Relaxed structures from a DFT study of SiMe3(OMe) adsorbed on TiN(111), with a full layer of NH in the places of the next N

They can include metastable forms and reference structures, such as a clean host or a free molecule. Learned potentials proposed many of the starting structures, and made any amorphous part.

A slab (C4H24N48O13SiTi48), relaxed in r2SCAN+rVV10 with the first 48 atoms held:
138
Lattice="10.3475 0 0 -5.1737 8.9612 0 0 0 31" pbc="T T F"
O 1.725 0 5
O 6.898 0 5
O -0.862 1.494 5
O 4.311 1.494 5
O 1.725 2.987 5
O 6.898 2.987 5
O -0.862 4.481 5
O 4.311 4.481 5
O -3.449 5.974 5
O 1.725 5.974 5
O -0.862 7.468 5
O 4.311 7.468 5
Ti 3.449 0 5.95
Ti 8.623 0 5.95
Ti 0.862 1.494 5.95
Ti 6.036 1.494 5.95
Ti -1.725 2.987 5.95
Ti 3.449 2.987 5.95
Ti 0.862 4.481 5.95
Ti 6.036 4.481 5.95
Ti -1.725 5.974 5.95
Ti 3.449 5.974 5.95
Ti -4.311 7.468 5.95
Ti 0.862 7.468 5.95
N 0 0 7.17
N 5.174 0 7.17
N 2.587 1.494 7.17
N 7.761 1.494 7.17
N 0 2.987 7.17
N 5.174 2.987 7.17
N -2.587 4.481 7.17
N 2.587 4.481 7.17
N 0 5.974 7.17
N 5.174 5.974 7.17
N -2.587 7.468 7.17
N 2.587 7.468 7.17
Ti 1.725 0 8.389
Ti 6.898 0 8.389
Ti -0.862 1.494 8.389
Ti 4.311 1.494 8.389
Ti 1.725 2.987 8.389
Ti 6.898 2.987 8.389
Ti -0.862 4.481 8.389
Ti 4.311 4.481 8.389
Ti -3.449 5.974 8.389
Ti 1.725 5.974 8.389
Ti -0.862 7.468 8.389
Ti 4.311 7.468 8.389
N 3.449 0 9.611
N 8.623 0.001 9.61
N 0.863 1.494 9.611
N 6.036 1.494 9.611
N -1.725 2.987 9.611
N 3.449 2.987 9.611
N 0.862 4.481 9.611
N 6.035 4.481 9.611
N -1.725 5.974 9.61
N 3.45 5.974 9.61
N -4.311 7.468 9.611
N 0.862 7.468 9.61
Ti 0.001 0.001 10.834
Ti 5.176 0 10.833
Ti 2.587 1.492 10.836
Ti 7.761 1.493 10.836
Ti -0.001 2.987 10.835
Ti 5.173 2.988 10.837
Ti -2.585 4.482 10.836
Ti 2.59 4.481 10.835
Ti -0.002 5.976 10.833
Ti 5.173 5.975 10.836
Ti -2.587 7.469 10.836
Ti 2.587 7.47 10.832
N 1.726 5.976 12.046
N 1.725 0 12.052
N 6.899 0.001 12.05
N -0.862 1.493 12.052
N 4.311 1.495 12.052
N 1.726 2.986 12.05
N 6.899 2.987 12.051
N -0.863 4.482 12.052
N 4.31 4.481 12.056
N -3.448 5.974 12.052
N -0.863 7.468 12.051
N 4.31 7.467 12.051
Ti 3.454 0.004 13.283
Ti 8.626 0.002 13.284
Ti 0.865 1.494 13.286
Ti 6.038 1.496 13.283
Ti -1.726 2.99 13.285
Ti 3.447 2.997 13.296
Ti 0.861 4.485 13.273
Ti 6.036 4.486 13.283
Ti -1.72 5.977 13.292
Ti 3.45 5.976 13.292
Ti -4.304 7.472 13.279
Ti 0.867 7.473 13.277
N 0.001 2.989 14.346
N 0.001 -0.001 14.357
N 5.175 0.001 14.356
N 2.587 1.496 14.36
N 7.761 1.494 14.357
N 5.176 2.986 14.355
N -2.587 4.481 14.359
N 2.583 4.484 14.35
N 0.005 5.975 14.354
N 5.177 5.978 14.357
N -2.585 7.469 14.358
N 2.587 7.467 14.358
H 2.6 1.472 15.373
H 7.759 1.478 15.372
H 0 2.978 15.358
H 5.185 2.96 15.368
H 2.455 4.487 15.359
H 7.724 4.478 15.373
H 0.047 5.997 15.367
H 5.176 5.999 15.371
H 2.572 7.441 15.373
H -2.591 7.461 15.373
H 0.004 8.94 15.37
H 5.154 8.907 15.37
H 0.776 1.553 16.671
H -0.723 4.395 16.67
H 4.168 4.379 16.932
H 3.66 2.724 17.298
O 2.208 4.212 17.473
C 3.549 3.774 17.598
C 0.849 1.671 17.756
C -0.569 4.415 17.752
H 1.725 1.109 18.093
H -0.488 5.461 18.057
H -0.03 1.197 18.202
H -1.462 3.997 18.224
Si 0.951 3.468 18.256
H 3.914 3.889 18.625
C 1.21 3.575 20.103
H 2.108 3.038 20.419
H 1.309 4.613 20.429
H 0.365 3.136 20.64

A slab (C4H24N48O13SiTi48), relaxed in r2SCAN+rVV10 with the first 48 atoms held:
138
Lattice="10.3475 0 0 -5.1737 8.9612 0 0 0 31" pbc="T T F"
O 1.725 0 5
O 6.898 0 5
O -0.862 1.494 5
O 4.311 1.494 5
O 1.725 2.987 5
O 6.898 2.987 5
O -0.862 4.481 5
O 4.311 4.481 5
O -3.449 5.974 5
O 1.725 5.974 5
O -0.862 7.468 5
O 4.311 7.468 5
Ti 3.449 0 5.95
Ti 8.623 0 5.95
Ti 0.862 1.494 5.95
Ti 6.036 1.494 5.95
Ti -1.725 2.987 5.95
Ti 3.449 2.987 5.95
Ti 0.862 4.481 5.95
Ti 6.036 4.481 5.95
Ti -1.725 5.974 5.95
Ti 3.449 5.974 5.95
Ti -4.311 7.468 5.95
Ti 0.862 7.468 5.95
N 0 0 7.17
N 5.174 0 7.17
N 2.587 1.494 7.17
N 7.761 1.494 7.17
N 0 2.987 7.17
N 5.174 2.987 7.17
N -2.587 4.481 7.17
N 2.587 4.481 7.17
N 0 5.974 7.17
N 5.174 5.974 7.17
N -2.587 7.468 7.17
N 2.587 7.468 7.17
Ti 1.725 0 8.389
Ti 6.898 0 8.389
Ti -0.862 1.494 8.389
Ti 4.311 1.494 8.389
Ti 1.725 2.987 8.389
Ti 6.898 2.987 8.389
Ti -0.862 4.481 8.389
Ti 4.311 4.481 8.389
Ti -3.449 5.974 8.389
Ti 1.725 5.974 8.389
Ti -0.862 7.468 8.389
Ti 4.311 7.468 8.389
N 3.449 0 9.61
N 8.623 0 9.611
N 0.862 1.494 9.61
N 6.036 1.494 9.61
N -1.725 2.988 9.611
N 3.449 2.988 9.61
N 0.862 4.481 9.611
N 6.036 4.481 9.611
N -1.725 5.974 9.611
N 3.449 5.975 9.611
N -4.312 7.468 9.611
N 0.861 7.468 9.611
Ti -0.002 0.003 10.836
Ti 5.174 0.003 10.832
Ti 2.586 1.497 10.832
Ti 7.759 1.495 10.835
Ti 0.001 2.987 10.835
Ti 5.175 2.987 10.833
Ti -2.586 4.483 10.837
Ti 2.587 4.481 10.836
Ti -0.002 5.975 10.835
Ti 5.172 5.975 10.837
Ti -2.585 7.467 10.835
Ti 2.587 7.467 10.835
N 1.723 0.002 12.047
N 4.312 1.495 12.049
N 6.898 0.002 12.05
N -0.862 1.494 12.052
N 1.724 2.988 12.053
N 6.898 2.987 12.052
N -0.864 4.484 12.054
N 4.31 4.481 12.052
N -3.448 5.974 12.054
N 1.724 5.974 12.05
N -0.864 7.467 12.051
N 4.31 7.468 12.053
Ti 3.45 0.004 13.274
Ti 8.624 0.002 13.284
Ti 0.869 1.5 13.288
Ti 6.038 1.496 13.288
Ti -1.72 2.987 13.281
Ti 3.451 2.993 13.283
Ti 0.863 4.487 13.282
Ti 6.038 4.481 13.281
Ti -1.727 5.982 13.304
Ti 3.448 5.98 13.29
Ti -4.308 7.469 13.282
Ti 0.859 7.474 13.274
N 0.003 0 14.348
N 5.173 0.002 14.354
N 2.588 1.492 14.356
N 7.762 1.493 14.358
N 0 2.988 14.357
N 5.173 2.988 14.359
N 2.586 4.484 14.358
N 7.76 4.478 14.356
N 0.001 5.977 14.36
N 5.174 5.974 14.354
N -2.587 7.472 14.352
N 2.584 7.469 14.355
H 2.631 1.468 15.369
H 7.756 1.478 15.373
H -0.01 3.007 15.372
H 5.163 2.971 15.373
H 7.748 4.441 15.369
H 2.578 4.467 15.373
H 5.176 5.944 15.368
H 0.021 5.98 15.374
H 2.509 7.457 15.366
H -2.647 7.568 15.362
H -0.034 8.942 15.368
H -5.172 8.959 15.36
H 4.254 7.573 16.581
H 0.841 1.319 16.709
H -1.971 5.998 17.011
H 6.657 5.627 17.214
O -3.117 7.612 17.503
C -2.857 6.223 17.607
C 4.341 7.558 17.671
C 0.875 1.171 17.791
H 4.257 6.517 17.997
H 3.481 8.094 18.082
H 1.81 1.603 18.157
H 0.05 1.736 18.232
Si -4.409 8.333 18.252
H -2.67 5.928 18.645
C -4.265 8.119 20.102
H 6.033 7.068 20.395
H -3.325 8.53 20.477
H 5.266 8.635 20.614

A slab (C4H24N48O13SiTi48), relaxed in rev-vdW-DF2 with the first 48 atoms held:
138
Lattice="10.362 0 0 -5.181 8.9737 0 0 0 31.0434" pbc="T T F"
O 1.727 0 5.007
O 6.908 0 5.007
O -0.863 1.496 5.007
O 4.317 1.496 5.007
O 1.727 2.991 5.007
O 6.908 2.991 5.007
O -0.863 4.487 5.007
O 4.317 4.487 5.007
O -3.454 5.982 5.007
O 1.727 5.982 5.007
O -0.863 7.479 5.007
O 4.317 7.479 5.007
Ti 3.454 0 5.958
Ti 8.635 0 5.958
Ti 0.863 1.496 5.958
Ti 6.045 1.496 5.958
Ti -1.727 2.991 5.958
Ti 3.454 2.991 5.958
Ti 0.863 4.487 5.958
Ti 6.045 4.487 5.958
Ti -1.727 5.982 5.958
Ti 3.454 5.982 5.958
Ti -4.317 7.479 5.958
Ti 0.863 7.479 5.958
N 0 0 7.18
N 5.181 0 7.18
N 2.591 1.496 7.18
N 7.772 1.496 7.18
N 0 2.991 7.18
N 5.181 2.991 7.18
N -2.591 4.487 7.18
N 2.591 4.487 7.18
N 0 5.982 7.18
N 5.181 5.982 7.18
N -2.591 7.479 7.18
N 2.591 7.479 7.18
Ti 1.727 0 8.401
Ti 6.908 0 8.401
Ti -0.863 1.496 8.401
Ti 4.317 1.496 8.401
Ti 1.727 2.991 8.401
Ti 6.908 2.991 8.401
Ti -0.863 4.487 8.401
Ti 4.317 4.487 8.401
Ti -3.454 5.982 8.401
Ti 1.727 5.982 8.401
Ti -0.863 7.479 8.401
Ti 4.317 7.479 8.401
N 3.454 0 9.623
N 8.636 0 9.623
N 0.864 1.496 9.624
N 6.045 1.496 9.622
N -1.726 2.992 9.623
N 3.454 2.992 9.623
N 0.864 4.487 9.624
N 6.045 4.488 9.624
N -1.727 5.983 9.624
N 3.455 5.983 9.624
N -4.317 7.478 9.625
N 0.864 7.478 9.623
Ti 5.183 0.001 10.845
Ti 2.591 1.497 10.85
Ti 7.774 1.494 10.846
Ti 5.179 2.993 10.848
Ti 0 0.003 10.852
Ti -0.001 2.992 10.851
Ti -2.588 4.491 10.852
Ti 2.592 4.488 10.853
Ti 0.002 5.985 10.852
Ti 5.183 5.983 10.855
Ti -2.59 7.48 10.853
Ti 2.59 7.48 10.851
N 1.727 0.001 12.067
N -0.864 1.495 12.07
N 4.316 1.497 12.063
N 1.729 2.991 12.068
N 6.909 2.993 12.059
N -0.864 4.489 12.07
N 4.318 4.486 12.071
N -3.452 5.983 12.073
N 1.727 5.984 12.068
N -0.863 7.477 12.068
N 4.317 7.48 12.069
N 1.729 8.972 12.064
Ti 3.461 0.006 13.292
Ti 8.638 0.005 13.308
Ti 0.872 1.498 13.3
Ti 6.047 1.495 13.275
Ti -1.724 2.988 13.298
Ti 3.46 2.998 13.309
Ti 0.862 4.491 13.295
Ti 6.042 4.49 13.304
Ti -1.731 5.979 13.315
Ti 3.45 5.989 13.299
Ti -4.312 7.483 13.3
Ti 0.862 7.482 13.299
N 0.004 0 14.386
N 5.183 0.004 14.378
N 2.594 1.496 14.385
N 7.768 1.498 14.379
N 0.004 2.992 14.377
N 5.188 2.987 14.376
N 2.588 4.489 14.383
N 7.77 4.481 14.383
N 0 5.982 14.386
N 5.18 5.986 14.379
N -2.588 7.483 14.38
N 2.59 7.479 14.386
H 5.19 0.015 15.402
H 2.6 1.488 15.409
H 7.669 1.52 15.397
H 5.267 2.9 15.393
H 0.013 2.992 15.399
H 7.72 4.37 15.4
H 2.553 4.48 15.406
H 0.001 5.983 15.41
H 5.144 6.019 15.401
H -2.555 7.535 15.401
H 2.574 7.478 15.41
H -5.177 8.965 15.41
H 4.454 4.333 16.721
H -3.426 6.192 16.731
H 8.959 2.156 17.082
H -1.149 3.887 17.435
O 7.234 3.189 17.503
C 8.627 2.992 17.716
C 4.589 4.136 17.796
C -3.363 6.065 17.824
H 4.247 3.109 17.998
H -2.313 6.218 18.121
Si 6.369 4.368 18.318
H -3.959 6.862 18.296
H 3.934 4.827 18.351
H -1.516 2.743 18.769
C 6.558 4.125 20.17
H 6.231 3.12 20.476
H 7.6 4.257 20.5
H 5.948 4.858 20.72

A slab (C4H24N48O13SiTi48), relaxed in vdW-DF2 with the first 48 atoms held:
138
Lattice="10.6041 0 0 -5.3021 9.1834 0 0 0 31.7688" pbc="T T F"
O 1.768 0 5.124
O 7.069 0 5.124
O -0.883 1.531 5.124
O 4.418 1.531 5.124
O 1.768 3.061 5.124
O 7.069 3.061 5.124
O -0.883 4.592 5.124
O 4.418 4.592 5.124
O -3.535 6.122 5.124
O 1.768 6.122 5.124
O -0.883 7.653 5.124
O 4.418 7.653 5.124
Ti 3.534 0 6.098
Ti 8.837 0 6.098
Ti 0.883 1.531 6.098
Ti 6.186 1.531 6.098
Ti -1.768 3.061 6.098
Ti 3.534 3.061 6.098
Ti 0.883 4.592 6.098
Ti 6.186 4.592 6.098
Ti -1.768 6.122 6.098
Ti 3.534 6.122 6.098
Ti -4.418 7.653 6.098
Ti 0.883 7.653 6.098
N 0 0 7.348
N 5.302 0 7.348
N 2.651 1.531 7.348
N 7.953 1.531 7.348
N 0 3.061 7.348
N 5.302 3.061 7.348
N -2.651 4.592 7.348
N 2.651 4.592 7.348
N 0 6.122 7.348
N 5.302 6.122 7.348
N -2.651 7.653 7.348
N 2.651 7.653 7.348
Ti 1.768 0 8.597
Ti 7.069 0 8.597
Ti -0.883 1.531 8.597
Ti 4.418 1.531 8.597
Ti 1.768 3.061 8.597
Ti 7.069 3.061 8.597
Ti -0.883 4.592 8.597
Ti 4.418 4.592 8.597
Ti -3.535 6.122 8.597
Ti 1.768 6.122 8.597
Ti -0.883 7.653 8.597
Ti 4.418 7.653 8.597
N 3.534 0 9.847
N 8.838 0 9.847
N 0.884 1.531 9.848
N 6.186 1.531 9.846
N -1.767 3.062 9.847
N 3.534 3.062 9.847
N 0.883 4.592 9.848
N 6.186 4.593 9.847
N -1.767 6.123 9.848
N 3.535 6.123 9.848
N -4.418 7.653 9.848
N 0.884 7.652 9.847
Ti 0 0.003 11.104
Ti 5.304 0.001 11.097
Ti 2.652 1.532 11.103
Ti 7.955 1.53 11.099
Ti -0.001 3.062 11.104
Ti 5.3 3.062 11.1
Ti -2.648 4.595 11.104
Ti 2.653 4.592 11.104
Ti 0.002 6.125 11.105
Ti 5.303 6.123 11.105
Ti -2.65 7.655 11.105
Ti 2.65 7.655 11.104
N 1.767 0.001 12.346
N 7.07 -0.001 12.344
N -0.884 1.53 12.348
N 4.418 1.531 12.343
N 1.769 3.061 12.346
N 7.07 3.061 12.339
N -0.884 4.593 12.349
N 4.418 4.591 12.348
N -3.534 6.123 12.349
N 1.767 6.123 12.346
N -0.883 7.652 12.346
N 4.418 7.655 12.346
Ti 3.541 0.005 13.608
Ti 8.84 0.005 13.622
Ti 0.892 1.533 13.614
Ti 6.189 1.532 13.597
Ti -1.764 3.06 13.615
Ti 3.54 3.068 13.624
Ti 0.883 4.596 13.61
Ti 6.183 4.596 13.613
Ti -1.771 6.118 13.629
Ti 3.531 6.129 13.612
Ti -4.414 7.657 13.614
Ti 0.883 7.657 13.615
N 0.003 0 14.699
N 5.303 0.003 14.692
N 2.654 1.531 14.697
N 7.95 1.533 14.694
N 0.003 3.061 14.691
N 5.308 3.059 14.689
N 2.65 4.593 14.696
N 7.95 4.588 14.693
N 0 6.122 14.699
N 5.301 6.124 14.691
N -2.649 7.656 14.693
N 2.651 7.654 14.698
H 5.308 0.014 15.712
H 2.659 1.523 15.717
H 7.887 1.548 15.712
H 5.366 3.007 15.705
H 0.017 3.06 15.71
H 7.889 4.51 15.707
H 2.63 4.589 15.716
H 0.005 6.124 15.719
H 5.274 6.143 15.708
H -2.626 7.688 15.711
H 2.642 7.652 15.718
H -5.298 9.178 15.718
H 4.579 4.493 17.153
H -3.671 6.547 17.209
H 9.159 2.471 17.456
H -1.2 4.202 17.766
O 7.424 3.492 17.888
C -1.758 3.311 18.077
C 4.725 4.308 18.22
C -3.553 6.372 18.282
H 4.43 3.274 18.425
H -2.504 6.552 18.537
Si 6.508 4.618 18.739
H 4.044 4.966 18.77
H 6.452 7.119 18.812
H -1.522 3.087 19.122
C 6.722 4.352 20.6
H 6.45 3.333 20.889
H 7.752 4.528 20.923
H 6.084 5.039 21.163
